Relaxed structures from a DFT study of these cases:
- the Si-S pair (Si on Cu's site and S on Cu's site) in Cu (Fm-3m); 108-site supercell
- Si on Cu's site in Cu (Fm-3m); 108-site supercell
- S on Cu's site in Cu (Fm-3m); 108-site supercell

They can include metastable forms, forms that only their symmetry keeps from distorting, and reference structures, such as a clean host or a free molecule. Many lattices were held, and may come from another functional. Learned potentials proposed many of the starting structures, and made any amorphous part.

A supercell with Si in place of Cu and S in place of Cu (106 Cu, 1 S and 1 Si atoms), relaxed in r2SCAN:
108
Lattice="0 0 10.7158 10.7158 0 0 0 10.7158 0" pbc="T T T"
Cu 0.033 0.024 0
Cu 3.552 0.017 0
Si 7.022 0.121 0
Cu 1.793 1.802 0
Cu 5.323 1.821 0
Cu 8.906 1.792 0
Cu 0.006 3.567 0
Cu 3.568 3.576 0
Cu 7.127 3.592 0
Cu 1.812 5.332 0
Cu 8.936 5.311 0
Cu 5.342 5.351 0
Cu 0.095 7.049 0
Cu 3.577 7.138 0
Cu 7.12 7.11 0
S 9.207 8.653 0
Cu 1.833 8.924 0
Cu 5.351 8.954 0
Cu 1.793 0.007 1.798
Cu 5.344 0.015 1.8
Cu 8.9 0.026 1.775
Cu 3.567 1.796 1.802
Cu 7.129 1.8 1.8
Cu 10.712 1.787 1.79
Cu 1.793 3.565 1.8
Cu 5.348 3.577 1.802
Cu 8.928 3.571 1.799
Cu 0.015 5.333 1.807
Cu 3.578 5.351 1.8
Cu 7.137 5.351 1.798
Cu 1.811 7.128 1.807
Cu 5.357 7.148 1.79
Cu 8.929 7.109 1.822
Cu 0.035 8.93 1.822
Cu 3.573 8.932 1.799
Cu 7.118 8.959 1.775
Cu 3.569 0.007 3.582
Cu 7.143 0.001 3.595
Cu 10.708 0.004 3.567
Cu 1.784 1.786 3.58
Cu 5.351 1.793 3.585
Cu 8.928 1.797 3.58
Cu 0.005 3.565 3.582
Cu 3.57 3.574 3.585
Cu 7.137 3.575 3.582
Cu 1.794 5.35 3.584
Cu 5.358 5.359 3.58
Cu 8.931 5.352 3.582
Cu 0.009 7.134 3.585
Cu 3.579 7.139 3.582
Cu 7.14 7.151 3.567
Cu 1.791 8.928 3.582
Cu 5.347 8.931 3.58
Cu 8.923 8.936 3.592
Cu 1.782 0.004 5.358
Cu 5.349 0.005 5.358
Cu 8.935 0.011 5.358
Cu 0.002 1.785 5.358
Cu 3.566 1.792 5.358
Cu 7.139 1.795 5.358
Cu 1.789 3.569 5.358
Cu 5.352 3.578 5.358
Cu 8.931 3.577 5.358
Cu 0.006 5.349 5.358
Cu 3.575 5.354 5.358
Cu 7.14 5.362 5.358
Cu 1.795 7.138 5.358
Cu 5.359 7.142 5.358
Cu 8.93 7.137 5.358
Cu 0.007 8.93 5.358
Cu 3.567 8.929 5.358
Cu 7.133 8.924 5.358
Cu 3.569 0.007 7.133
Cu 7.143 0.001 7.121
Cu 10.708 0.004 7.149
Cu 1.784 1.786 7.135
Cu 5.351 1.793 7.131
Cu 8.928 1.797 7.135
Cu 0.005 3.565 7.133
Cu 3.57 3.574 7.131
Cu 7.137 3.575 7.133
Cu 1.794 5.35 7.131
Cu 5.358 5.359 7.135
Cu 8.931 5.352 7.133
Cu 0.009 7.134 7.131
Cu 3.579 7.139 7.133
Cu 7.14 7.151 7.149
Cu 1.791 8.928 7.133
Cu 5.347 8.931 7.135
Cu 8.923 8.936 7.124
Cu 1.793 0.007 8.918
Cu 5.344 0.015 8.916
Cu 8.9 0.026 8.941
Cu 3.567 1.796 8.914
Cu 7.129 1.8 8.916
Cu 10.712 1.787 8.926
Cu 1.793 3.565 8.916
Cu 5.348 3.577 8.914
Cu 8.928 3.571 8.917
Cu 0.015 5.333 8.909
Cu 3.578 5.351 8.916
Cu 7.137 5.351 8.918
Cu 1.811 7.128 8.909
Cu 5.357 7.148 8.926
Cu 8.929 7.109 8.894
Cu 0.035 8.93 8.894
Cu 3.573 8.932 8.917
Cu 7.118 8.959 8.941

A supercell with Si in place of Cu and S in place of Cu (106 Cu, 1 S and 1 Si atoms), relaxed in r2SCAN:
108
Lattice="0 0 10.7158 10.7158 0 0 0 10.7158 0" pbc="T T T"
S 3.372 0 0
Si 7.158 0 0
Cu 10.694 0 0
Cu 1.747 1.829 0
Cu 5.399 1.808 0
Cu 8.923 1.786 0
Cu 3.577 3.599 0
Cu 7.158 3.605 0
Cu 10.704 3.577 0
Cu 1.775 5.358 0
Cu 5.365 5.358 0
Cu 8.941 5.358 0
Cu 3.577 7.117 0
Cu 7.158 7.11 0
Cu 10.704 7.139 0
Cu 1.747 8.887 0
Cu 5.399 8.907 0
Cu 8.923 8.93 0
Cu 1.747 0 1.829
Cu 5.399 0 1.808
Cu 8.923 0 1.786
Cu 3.578 1.809 1.809
Cu 7.148 1.788 1.788
Cu 10.704 1.797 1.797
Cu 1.782 3.581 1.794
Cu 5.362 3.576 1.791
Cu 8.928 3.576 1.794
Cu 3.571 5.358 1.8
Cu 7.15 5.358 1.801
Cu 10.71 5.358 1.794
Cu 1.782 7.135 1.794
Cu 5.362 7.14 1.791
Cu 8.928 7.14 1.794
Cu 3.578 8.907 1.809
Cu 7.148 8.928 1.788
Cu 10.704 8.919 1.797
Cu 3.577 0 3.599
Cu 7.158 0 3.605
Cu 10.704 0 3.577
Cu 1.782 1.794 3.581
Cu 5.362 1.791 3.576
Cu 8.928 1.794 3.576
Cu 3.571 3.582 3.582
Cu 7.148 3.575 3.575
Cu 10.712 3.578 3.578
Cu 1.779 5.358 3.579
Cu 5.365 5.358 3.579
Cu 8.932 5.358 3.579
Cu 3.571 7.134 3.582
Cu 7.148 7.141 3.575
Cu 10.712 7.138 3.578
Cu 1.782 8.922 3.581
Cu 5.362 8.925 3.576
Cu 8.928 8.922 3.576
Cu 1.775 0 5.358
Cu 5.365 0 5.358
Cu 8.941 0 5.358
Cu 3.571 1.8 5.358
Cu 7.15 1.801 5.358
Cu 10.71 1.794 5.358
Cu 1.779 3.579 5.358
Cu 5.365 3.579 5.358
Cu 8.932 3.579 5.358
Cu 3.571 5.358 5.358
Cu 7.153 5.358 5.358
Cu 10.71 5.358 5.358
Cu 1.779 7.137 5.358
Cu 5.365 7.137 5.358
Cu 8.932 7.137 5.358
Cu 3.571 8.916 5.358
Cu 7.15 8.915 5.358
Cu 10.71 8.922 5.358
Cu 3.577 0 7.117
Cu 7.158 0 7.11
Cu 10.704 0 7.139
Cu 1.782 1.794 7.135
Cu 5.362 1.791 7.14
Cu 8.928 1.794 7.14
Cu 3.571 3.582 7.134
Cu 7.148 3.575 7.141
Cu 10.712 3.578 7.138
Cu 1.779 5.358 7.137
Cu 5.365 5.358 7.137
Cu 8.932 5.358 7.137
Cu 3.571 7.134 7.134
Cu 7.148 7.141 7.141
Cu 10.712 7.138 7.138
Cu 1.782 8.922 7.135
Cu 5.362 8.925 7.14
Cu 8.928 8.922 7.14
Cu 1.747 0 8.887
Cu 5.399 0 8.907
Cu 8.923 0 8.93
Cu 3.578 1.809 8.907
Cu 7.148 1.788 8.928
Cu 10.704 1.797 8.919
Cu 1.782 3.581 8.922
Cu 5.362 3.576 8.925
Cu 8.928 3.576 8.922
Cu 3.571 5.358 8.916
Cu 7.15 5.358 8.915
Cu 10.71 5.358 8.922
Cu 1.782 7.135 8.922
Cu 5.362 7.14 8.925
Cu 8.928 7.14 8.922
Cu 3.578 8.907 8.907
Cu 7.148 8.928 8.928
Cu 10.704 8.919 8.919

A supercell with Si in place of Cu and S in place of Cu (106 Cu, 1 S and 1 Si atoms), relaxed in r2SCAN:
108
Lattice="0 0 10.7158 10.7158 0 0 0 10.7158 0" pbc="T T T"
Cu 1.793 1.794 0.01
Cu 5.348 1.782 0.015
Cu 8.921 1.777 0.031
Cu 0.003 3.575 0.003
Cu 3.573 3.576 0.006
Cu 7.138 3.595 0.006
Cu 1.791 5.362 0.004
Cu 5.346 5.363 0.004
Cu 8.938 5.365 0.01
Cu 0.005 7.145 0.006
Cu 3.576 7.148 0.006
Cu 7.138 7.122 0.005
Cu 1.791 8.918 0.004
Cu 5.361 8.933 0.003
Cu 8.926 8.92 0.015
Cu 0.023 10.71 0.006
Cu 3.55 10.71 0.005
Si 7.132 10.704 0.01
Cu 0.008 1.787 1.79
Cu 3.569 1.787 1.79
Cu 7.132 1.778 1.784
Cu 1.79 3.579 1.787
Cu 5.351 3.577 1.788
Cu 8.931 3.58 1.79
Cu 0.007 5.362 1.787
Cu 3.57 5.365 1.786
Cu 7.136 5.364 1.794
Cu 1.794 7.142 1.786
Cu 5.351 7.147 1.786
Cu 8.93 7.141 1.79
Cu 0.006 8.923 1.788
Cu 3.575 8.923 1.786
Cu 7.139 8.93 1.78
Cu 1.792 10.708 1.794
Cu 5.358 10.711 1.78
Cu 8.922 10.704 1.784
Cu 8.931 1.787 3.542
Cu 1.794 1.788 3.566
Cu 5.346 1.788 3.562
Cu 0.009 3.581 3.57
Cu 3.571 3.581 3.567
Cu 7.137 3.574 3.564
Cu 1.791 5.363 3.567
Cu 5.352 5.363 3.569
Cu 8.932 5.366 3.566
Cu 0.009 7.143 3.567
Cu 3.572 7.144 3.567
Cu 7.137 7.146 3.564
Cu 1.791 8.924 3.569
Cu 5.353 8.925 3.562
Cu 8.932 8.918 3.562
Cu 0.002 10.709 3.564
Cu 3.574 10.709 3.564
Cu 7.139 10.711 3.591
Cu 0.031 1.786 5.328
Cu 3.569 1.787 5.347
Cu 7.115 1.793 5.331
Cu 8.93 3.603 5.328
Cu 8.931 7.141 5.347
Cu 8.937 10.687 5.331
Cu 1.795 3.581 5.352
Cu 5.351 3.58 5.352
Cu 0.009 5.367 5.352
Cu 3.572 5.366 5.35
Cu 7.138 5.364 5.353
Cu 1.794 7.144 5.35
Cu 5.353 7.144 5.351
Cu 0.008 8.923 5.352
Cu 3.572 8.925 5.351
Cu 7.138 8.917 5.353
Cu 1.792 10.71 5.353
Cu 5.345 10.71 5.353
Cu 1.817 1.786 7.141
Cu 5.332 1.785 7.146
S 8.992 1.848 7.121
Cu 0.034 3.605 7.142
Cu 3.57 3.585 7.141
Cu 7.114 3.593 7.144
Cu 1.796 5.368 7.142
Cu 5.347 5.367 7.14
Cu 8.93 5.389 7.141
Cu 0.013 7.142 7.141
Cu 3.57 7.142 7.141
Cu 7.131 7.144 7.145
Cu 1.795 8.919 7.14
Cu 5.345 8.916 7.146
Cu 8.929 8.904 7.146
Cu 0.021 10.686 7.144
Cu 3.572 10.703 7.145
Cu 7.12 10.692 7.121
Cu 3.572 1.786 8.939
Cu 1.795 3.579 8.933
Cu 5.352 3.575 8.934
Cu 0.007 5.366 8.933
Cu 3.573 5.364 8.935
Cu 7.139 5.363 8.926
Cu 1.792 7.145 8.935
Cu 5.353 7.146 8.935
Cu 8.93 7.144 8.939
Cu 0.003 8.924 8.934
Cu 3.574 8.925 8.935
Cu 7.139 8.931 8.937
Cu 1.791 10.711 8.926
Cu 5.359 10.711 8.937
Cu 0.025 1.786 8.959
Cu 7.115 1.778 8.967
Cu 8.93 3.597 8.959
Cu 8.922 10.687 8.967

A supercell with Si in place of Cu and S in place of Cu (106 Cu, 1 S and 1 Si atoms), relaxed in r2SCAN:
108
Lattice="0 0 10.7158 10.7158 0 0 0 10.7158 0" pbc="T T T"
Cu 0.016 0.023 0
Cu 3.558 0.009 0
Si 7.116 0.028 0
Cu 1.799 1.793 0
Cu 5.361 1.783 0
Cu 8.912 1.778 0
Cu 10.714 3.533 0
Cu 3.585 3.559 0
Cu 7.135 3.586 0
Cu 1.827 5.317 0
Cu 5.351 5.345 0
Cu 8.91 5.337 0
S 0.104 7.039 0
Cu 3.611 7.145 0
Cu 7.121 7.128 0
Cu 1.807 8.95 0
Cu 5.366 8.948 0
Cu 8.883 8.976 0
Cu 1.79 0.003 1.799
Cu 5.364 0.004 1.79
Cu 8.918 0.007 1.788
Cu -0.001 1.789 1.8
Cu 3.581 1.784 1.796
Cu 7.14 1.78 1.79
Cu 1.794 3.563 1.794
Cu 5.36 3.563 1.796
Cu 8.928 3.564 1.79
Cu 0.001 5.331 1.816
Cu 3.581 5.35 1.794
Cu 7.141 5.354 1.799
Cu 1.813 7.143 1.816
Cu 5.355 7.145 1.8
Cu 8.901 7.153 1.81
Cu 3.58 8.932 1.79
Cu 7.137 8.941 1.788
Cu 10.706 8.959 1.81
Cu 3.576 0.001 3.574
Cu 7.138 0.005 3.6
Cu 10.714 0.013 3.581
Cu 1.793 1.784 3.579
Cu 5.357 1.787 3.579
Cu 8.925 1.789 3.577
Cu 0.005 3.568 3.581
Cu 3.575 3.568 3.58
Cu 7.143 3.568 3.574
Cu 1.793 5.351 3.578
Cu 5.359 5.351 3.579
Cu 8.927 5.357 3.577
Cu 3.576 7.139 3.581
Cu 7.131 7.145 3.581
Cu 10.714 7.146 3.598
Cu 1.787 8.932 3.577
Cu 5.355 8.934 3.577
Cu 8.925 8.934 3.578
Cu 1.791 0.001 5.358
Cu 5.347 0.006 5.358
Cu 8.931 0.007 5.358
Cu 0.003 1.791 5.358
Cu 3.575 1.785 5.358
Cu 7.137 1.797 5.358
Cu 1.792 3.568 5.358
Cu 5.359 3.569 5.358
Cu 8.927 3.572 5.358
Cu 0.003 5.35 5.358
Cu 3.576 5.352 5.358
Cu 7.142 5.353 5.358
Cu 1.794 7.141 5.358
Cu 5.353 7.141 5.358
Cu 8.918 7.144 5.358
Cu 0 8.941 5.358
Cu 3.572 8.932 5.358
Cu 7.137 8.929 5.358
Cu 3.576 0.001 7.142
Cu 7.138 0.005 7.116
Cu 10.714 0.013 7.135
Cu 1.793 1.784 7.137
Cu 5.357 1.787 7.137
Cu 8.925 1.789 7.139
Cu 0.005 3.568 7.134
Cu 3.575 3.568 7.136
Cu 7.143 3.568 7.142
Cu 1.793 5.351 7.138
Cu 5.359 5.351 7.137
Cu 8.927 5.357 7.139
Cu 3.576 7.139 7.134
Cu 7.131 7.145 7.135
Cu 10.714 7.146 7.118
Cu 1.787 8.932 7.139
Cu 5.355 8.934 7.139
Cu 8.925 8.934 7.138
Cu 1.79 0.003 8.917
Cu 5.364 0.004 8.926
Cu 8.918 0.007 8.928
Cu -0.001 1.789 8.916
Cu 3.581 1.784 8.919
Cu 7.14 1.78 8.926
Cu 1.794 3.563 8.921
Cu 5.36 3.563 8.919
Cu 8.928 3.564 8.926
Cu 0.001 5.331 8.9
Cu 3.581 5.35 8.921
Cu 7.141 5.354 8.917
Cu 1.813 7.143 8.9
Cu 5.355 7.145 8.916
Cu 8.901 7.153 8.906
Cu 3.58 8.932 8.926
Cu 7.137 8.941 8.928
Cu 10.706 8.959 8.906
